Relaxed structures: Cmc21 SrBi2Ta2O9(100) on I-4 Cu2ZnSnS4(100)

2 cells of SrBi2Ta2O9(100) on 1 of Cu2ZnSnS4(100), with [010] along [010]; the film is strained by −2.4% and −2.5% in the plane and +2.2% along its normal. The learned potential PET-MAD placed the film on the substrate, for up to three pairs of terminations. DFT then relaxed up to 6 Å on each side of the interface, with the rest of the substrate held and the rest of the film rigid, and the same atoms of each slab alone.

The interface (16 Bi, 18 Cu, 72 O, 36 S, 9 Sn, 8 Sr, 16 Ta and 9 Zn atoms), relaxed in r2SCAN+rVV10:
184
Lattice="5.3958 0 0 0 10.7689 0 0 0 64" pbc="T T F"
S 1.429 9.623 6.905
S 3.938 6.584 6.97
Sn 2.661 8.156 8.219
Cu 0.255 10.191 8.611
Zn 5.148 5.97 8.669
Cu 2.686 2.675 9.437
S 1.24 1.166 9.763
S 4.138 4.163 9.815
S 1.423 6.748 9.913
S 4.058 9.38 9.893
Cu 2.729 5.372 11.19
Cu 0.019 8.05 11.174
Zn 2.709 10.719 11.187
Sn 0.029 2.676 11.278
S 4.102 6.687 12.49
S 1.262 9.462 12.528
S 1.463 4.11 12.624
S 3.975 1.28 12.652
Cu 0 0 13.916
Cu 2.698 2.692 13.916
Zn 0 5.385 13.916
Sn 2.698 8.077 13.916
S 1.393 1.3 15.187
S 3.968 4.085 15.221
S 1.305 6.684 15.344
S 4.125 9.469 15.309
Zn 2.698 0 16.614
Sn 0 2.692 16.614
Cu 2.698 5.385 16.614
Cu 0 8.077 16.614
S 4.091 6.684 17.884
S 1.27 9.469 17.919
S 4.003 1.3 18.041
S 1.428 4.085 18.007
Cu 0 0 19.312
Cu 2.698 2.692 19.312
Zn 0 5.385 19.312
Sn 2.698 8.077 19.312
S 1.393 1.3 20.582
S 3.968 4.085 20.617
S 1.305 6.684 20.739
S 4.125 9.469 20.705
Zn 2.698 0 22.01
Sn 0 2.692 22.01
Cu 2.698 5.385 22.01
Cu 0 8.077 22.01
S 4.091 6.684 23.28
S 1.27 9.469 23.315
S 4.003 1.3 23.437
S 1.428 4.085 23.402
Cu 0 0 24.708
Cu 2.698 2.692 24.708
Zn 0 5.385 24.708
Sn 2.698 8.077 24.708
S 1.37 1.321 25.946
S 3.962 4.097 26.049
S 1.323 6.66 26.118
S 4.128 9.47 26.102
Sn 0.017 2.702 27.426
Cu 0.067 8.079 27.358
Zn 2.619 10.749 27.356
Cu 2.66 5.369 27.464
S 4.076 6.756 28.605
S 3.925 1.302 28.735
S 1.311 9.41 28.736
S 1.386 4.11 28.91
Cu 5.173 10.558 29.892
Cu 2.532 2.527 30.034
Zn 5.228 5.457 30.094
Sn 3.014 8.282 30.214
S 1.056 1.171 31.113
S 1.359 6.801 31.25
O 3.807 9.851 31.357
O 4.358 4.636 31.627
O 3.66 2.078 31.846
O 4.036 7.368 31.831
Bi 2.812 0.44 32.774
Bi 5.264 2.935 32.812
Bi 3.199 5.751 32.981
Bi 5.237 8.521 33.044
O 5.232 0.902 34.093
O 3.388 3.539 34.14
O 5.244 6.507 34.118
O 3.361 8.78 34.143
Ta 0.211 0.809 35.916
O 1.343 4.586 35.908
O 1.331 9.941 35.902
O 1.827 1.874 35.952
Ta 2.942 3.478 35.951
Ta 0.224 6.202 35.99
O 1.829 7.261 36.01
Ta 2.939 8.877 35.988
O 4.458 2.296 36.397
O 4.114 5.005 36.351
O 4.452 7.683 36.44
O 4.107 10.375 36.36
O 0.459 0.779 38.12
Sr 2.948 0.903 38.119
O 2.727 3.475 38.118
Sr 0.226 3.6 38.119
O 0.459 6.164 38.12
Sr 2.948 6.287 38.119
O 2.727 8.859 38.118
Sr 0.226 8.985 38.119
O 4.456 2.301 39.891
O 4.128 4.986 39.884
O 4.456 7.685 39.891
O 4.128 10.37 39.884
Ta 0.231 0.826 40.287
O 1.831 1.901 40.276
Ta 2.941 3.515 40.286
O 1.354 4.594 40.269
Ta 0.231 6.21 40.287
O 1.831 7.286 40.276
Ta 2.941 8.9 40.286
O 1.354 9.978 40.269
O 5.323 0.784 42.145
O 3.247 3.503 42.146
O 5.323 6.168 42.145
O 3.247 8.888 42.146
Bi 0.067 3.794 43.148
Bi 0.067 9.179 43.148
Bi 3.013 1.085 43.176
Bi 3.013 6.47 43.176
O 1.603 2.337 44.43
O 1.528 5.039 44.425
O 1.603 7.721 44.43
O 1.528 10.423 44.425
O 4.299 2.338 44.455
O 4.225 5.038 44.459
O 4.299 7.723 44.455
O 4.225 10.422 44.459
Bi 0.315 1.091 45.712
Bi 2.766 3.788 45.733
Bi 0.315 6.476 45.712
Bi 2.766 9.173 45.733
O 2.627 0.79 46.74
O 0.549 3.492 46.741
O 2.627 6.175 46.74
O 0.549 8.877 46.741
Ta 2.929 0.826 48.595
O 4.53 1.899 48.613
Ta 0.242 3.515 48.603
O 4.05 4.592 48.617
Ta 2.929 6.211 48.595
O 4.53 7.283 48.613
Ta 0.242 8.899 48.603
O 4.05 9.976 48.617
O 1.76 2.302 48.996
O 1.429 4.988 48.996
O 1.76 7.686 48.996
O 1.429 10.373 48.996
O 3.157 0.779 50.768
Sr 0.25 0.903 50.766
O 0.029 3.475 50.766
Sr 2.924 3.6 50.767
O 3.157 6.164 50.768
Sr 0.25 6.287 50.766
O 0.029 8.859 50.766
Sr 2.924 8.985 50.767
O 1.721 2.257 52.419
O 1.46 4.948 52.42
O 1.721 7.641 52.419
O 1.46 10.333 52.42
Ta 2.91 0.82 52.908
Ta 0.271 3.511 52.913
Ta 2.91 6.204 52.908
Ta 0.271 8.895 52.913
O 4.493 1.927 52.987
O 4.084 4.619 52.981
O 4.493 7.312 52.987
O 4.084 10.003 52.981
O 2.314 0.821 54.699
O 0.867 3.515 54.702
O 2.314 6.205 54.699
O 0.867 8.9 54.702
Bi 0.613 1.194 56.042
Bi 2.571 3.888 56.042
Bi 0.613 6.578 56.042
Bi 2.571 9.272 56.042
O 1.991 2.24 57.117
O 1.198 4.936 57.122
O 1.991 7.625 57.117
O 1.198 10.32 57.122

The strained slab of Cmc21 SrBi2Ta2O9(100) alone (16 Bi, 72 O, 8 Sr and 16 Ta atoms), relaxed in r2SCAN+rVV10:
112
Lattice="5.3958 0 0 0 10.7689 0 0 0 38.4" pbc="T T F"
O 4.698 2.25 6.533
O 3.87 4.942 6.535
O 4.7 7.634 6.534
O 3.872 10.327 6.535
Bi 3.301 1.224 7.589
Bi 5.273 3.916 7.585
Bi 3.301 6.609 7.589
Bi 5.274 9.3 7.586
O 4.996 0.819 8.943
O 3.583 3.511 8.944
O 4.995 6.204 8.943
O 3.583 8.896 8.944
Ta 0.21 0.833 10.731
O 1.796 1.938 10.651
Ta 2.971 3.525 10.732
O 1.386 4.631 10.651
Ta 0.21 6.218 10.731
O 1.796 7.322 10.65
Ta 2.971 8.909 10.732
O 1.386 10.015 10.651
O 4.421 2.268 11.226
O 4.157 4.962 11.224
O 4.421 7.653 11.226
O 4.157 10.346 11.224
O 0.46 0.79 12.877
Sr 2.948 0.914 12.875
O 2.728 3.486 12.874
Sr 0.227 3.611 12.875
O 0.46 6.175 12.877
Sr 2.948 6.298 12.875
O 2.728 8.87 12.874
Sr 0.227 8.996 12.875
O 4.457 2.312 14.646
O 4.128 4.997 14.64
O 4.457 7.696 14.646
O 4.128 10.381 14.64
Ta 0.231 0.837 15.043
O 1.831 1.912 15.032
Ta 2.941 3.526 15.042
O 1.355 4.604 15.025
Ta 0.231 6.221 15.043
O 1.831 7.296 15.032
Ta 2.941 8.911 15.042
O 1.355 9.989 15.025
O 5.323 0.795 16.901
O 3.247 3.514 16.902
O 5.323 6.179 16.901
O 3.247 8.899 16.902
Bi 3.014 1.096 17.932
Bi 0.068 3.805 17.904
Bi 3.014 6.48 17.932
Bi 0.068 9.19 17.904
O 1.603 2.348 19.186
O 4.299 2.349 19.211
O 1.528 5.05 19.181
O 4.226 5.049 19.215
O 1.603 7.732 19.186
O 4.299 7.734 19.211
O 1.528 10.434 19.181
O 4.226 10.433 19.215
Bi 0.316 1.102 20.468
Bi 2.766 3.799 20.489
Bi 0.316 6.487 20.468
Bi 2.766 9.184 20.489
O 2.627 0.801 21.496
O 0.549 3.503 21.497
O 2.627 6.186 21.496
O 0.549 8.888 21.497
Ta 2.929 0.837 23.351
O 4.531 1.909 23.369
Ta 0.243 3.526 23.359
O 4.051 4.603 23.373
Ta 2.929 6.222 23.351
O 4.531 7.294 23.369
Ta 0.243 8.91 23.359
O 4.051 9.987 23.373
O 1.761 2.313 23.752
O 1.429 4.999 23.752
O 1.761 7.697 23.752
O 1.429 10.384 23.752
O 3.158 0.79 25.524
Sr 0.25 0.914 25.522
O 0.03 3.486 25.522
Sr 2.925 3.611 25.523
O 3.158 6.175 25.524
Sr 0.25 6.298 25.522
O 0.03 8.87 25.522
Sr 2.925 8.996 25.523
O 1.722 2.268 27.175
O 1.46 4.959 27.176
O 1.722 7.652 27.175
O 1.46 10.344 27.176
Ta 2.91 0.831 27.664
O 4.494 1.938 27.743
Ta 0.272 3.522 27.669
O 4.085 4.63 27.737
Ta 2.91 6.215 27.664
O 4.494 7.323 27.743
Ta 0.272 8.906 27.669
O 4.085 10.014 27.737
O 2.315 0.831 29.455
O 0.868 3.526 29.458
O 2.315 6.216 29.455
O 0.868 8.911 29.458
Bi 0.613 1.205 30.798
Bi 2.571 3.899 30.799
Bi 0.613 6.589 30.798
Bi 2.571 9.283 30.799
O 1.991 2.251 31.873
O 1.199 4.947 31.878
O 1.991 7.636 31.873
O 1.199 10.331 31.878

The interface (16 Bi, 18 Cu, 72 O, 36 S, 9 Sn, 8 Sr, 16 Ta and 9 Zn atoms), relaxed in r2SCAN+rVV10:
184
Lattice="5.3958 0 0 0 10.7689 0 0 0 64" pbc="T T F"
S 1.843 4.797 6.925
S 3.369 6.274 7.029
Sn 2.123 8.341 8.139
Zn 5.387 5.524 8.315
Cu 2.264 3.329 8.514
Cu 0.347 10.395 8.904
S 1.499 1.409 9.447
S 4.068 4.079 9.6
S 4.008 9.297 9.612
S 1.252 6.74 9.823
Cu 2.706 5.37 10.918
Zn 2.773 10.751 10.911
Sn 0.036 2.68 11.002
Cu 5.345 8.118 11.065
S 4.066 6.667 12.27
S 1.294 9.521 12.28
S 4.011 1.289 12.396
S 1.458 4.083 12.378
Cu 0 0 13.675
Cu 2.698 2.692 13.675
Zn 0 5.385 13.675
Sn 2.698 8.077 13.675
S 1.393 1.3 14.946
S 3.968 4.085 14.98
S 1.305 6.684 15.103
S 4.125 9.469 15.068
Zn 2.698 0 16.373
Sn 0 2.692 16.373
Cu 2.698 5.385 16.373
Cu 0 8.077 16.373
S 4.091 6.684 17.643
S 1.27 9.469 17.678
S 4.003 1.3 17.8
S 1.428 4.085 17.766
Cu 0 0 19.071
Cu 2.698 2.692 19.071
Zn 0 5.385 19.071
Sn 2.698 8.077 19.071
S 1.393 1.3 20.341
S 3.968 4.085 20.376
S 1.305 6.684 20.498
S 4.125 9.469 20.464
Zn 2.698 0 21.769
Sn 0 2.692 21.769
Cu 2.698 5.385 21.769
Cu 0 8.077 21.769
S 4.091 6.684 23.039
S 1.27 9.469 23.074
S 4.003 1.3 23.196
S 1.428 4.085 23.162
Cu 0 0 24.467
Cu 2.698 2.692 24.467
Zn 0 5.385 24.467
Sn 2.698 8.077 24.467
S 1.388 1.279 25.742
S 4.013 4.055 25.746
S 1.197 6.785 25.871
S 4.123 9.479 25.877
Cu 2.659 5.431 26.903
Sn 0.052 2.694 27.206
Zn 2.66 10.721 27.191
Cu 5.365 8.171 27.328
S 3.88 6.71 28.336
S 1.557 4.19 28.434
S 3.847 1.418 28.598
S 1.458 9.339 28.65
Cu 5.308 10.715 29.115
Zn 5.121 5.227 29.598
Cu 3.096 3.263 29.901
Sn 2.575 7.59 30.24
S 5.287 3.339 30.922
S 0.377 6.97 31.027
O 3.102 6.162 31.742
O 3.18 8.806 31.727
O 3.565 0.809 31.826
O 2.514 3.377 31.871
Bi 1.503 4.98 32.694
Bi 2.1 10.5 32.697
Bi 4.033 2.495 32.992
Bi 3.877 7.434 33.314
O 1.739 1.739 34.09
O 3.663 4.953 34.112
O 1.86 7.409 34.139
O 3.556 9.941 34.171
Ta 1.367 2.015 35.889
O 0.253 3.655 35.872
Ta 4.046 4.74 35.938
O 0.232 9.037 35.942
O 5.139 0.966 35.971
O 5.172 6.369 35.963
Ta 1.381 7.431 35.989
Ta 4.038 10.128 36.007
O 2.882 3.236 36.28
O 2.535 0.556 36.419
O 2.542 5.947 36.415
O 2.862 8.636 36.444
Sr 4.034 1.944 38.116
O 1.138 2.07 38.115
Sr 1.359 4.642 38.116
O 4.266 4.765 38.117
Sr 4.034 7.329 38.116
O 1.138 7.455 38.115
Sr 1.359 10.027 38.116
O 4.266 10.15 38.117
O 2.539 0.559 39.881
O 2.867 3.244 39.887
O 2.539 5.943 39.881
O 2.867 8.629 39.887
O 5.161 0.951 40.265
Ta 1.352 2.029 40.282
O 0.242 3.644 40.273
Ta 4.038 4.719 40.284
O 5.161 6.336 40.265
Ta 1.352 7.414 40.282
O 0.242 9.028 40.273
Ta 4.038 10.103 40.284
O 1.658 2.042 42.143
O 3.734 4.761 42.141
O 1.658 7.426 42.143
O 3.734 10.146 42.141
Bi 3.874 1.75 43.145
Bi 3.874 7.135 43.145
Bi 1.424 4.46 43.173
Bi 1.424 9.844 43.173
O 5.335 0.506 44.422
O 0.014 3.208 44.427
O 5.335 5.89 44.422
O 0.014 8.592 44.427
O 2.636 0.507 44.456
O 2.71 3.207 44.452
O 2.636 5.891 44.456
O 2.71 8.591 44.452
Bi 1.177 1.756 45.73
Bi 4.122 4.454 45.709
Bi 1.177 7.141 45.73
Bi 4.122 9.838 45.709
O 4.356 2.053 46.738
O 1.038 4.754 46.737
O 4.356 7.437 46.738
O 1.038 10.139 46.737
O 2.462 0.953 48.614
Ta 4.049 2.03 48.6
O 2.942 3.646 48.61
Ta 1.34 4.718 48.592
O 2.462 6.337 48.614
Ta 4.049 7.414 48.6
O 2.942 9.031 48.61
Ta 1.34 10.103 48.592
O 5.236 0.556 48.993
O 0.172 3.243 48.993
O 5.236 5.941 48.993
O 0.172 8.627 48.993
Sr 1.336 1.944 50.763
O 3.836 2.07 50.762
Sr 4.057 4.642 50.763
O 1.568 4.765 50.764
Sr 1.336 7.329 50.763
O 3.836 7.455 50.762
Sr 4.057 10.027 50.763
O 1.568 10.15 50.764
O 5.267 0.597 52.417
O 0.132 3.288 52.416
O 5.267 5.981 52.417
O 0.132 8.672 52.416
Ta 4.078 2.034 52.91
Ta 1.321 4.725 52.905
Ta 4.078 7.418 52.91
Ta 1.321 10.11 52.905
O 2.495 0.926 52.978
O 2.905 3.618 52.984
O 2.495 6.31 52.978
O 2.905 9.002 52.984
O 4.675 2.029 54.699
O 0.725 4.724 54.696
O 4.675 7.414 54.699
O 0.725 10.109 54.696
Bi 0.982 1.657 56.039
Bi 4.42 4.351 56.039
Bi 0.982 7.041 56.039
Bi 4.42 9.735 56.039
O 5.005 0.609 57.118
O 0.402 3.305 57.114
O 5.005 5.993 57.118
O 0.402 8.689 57.114
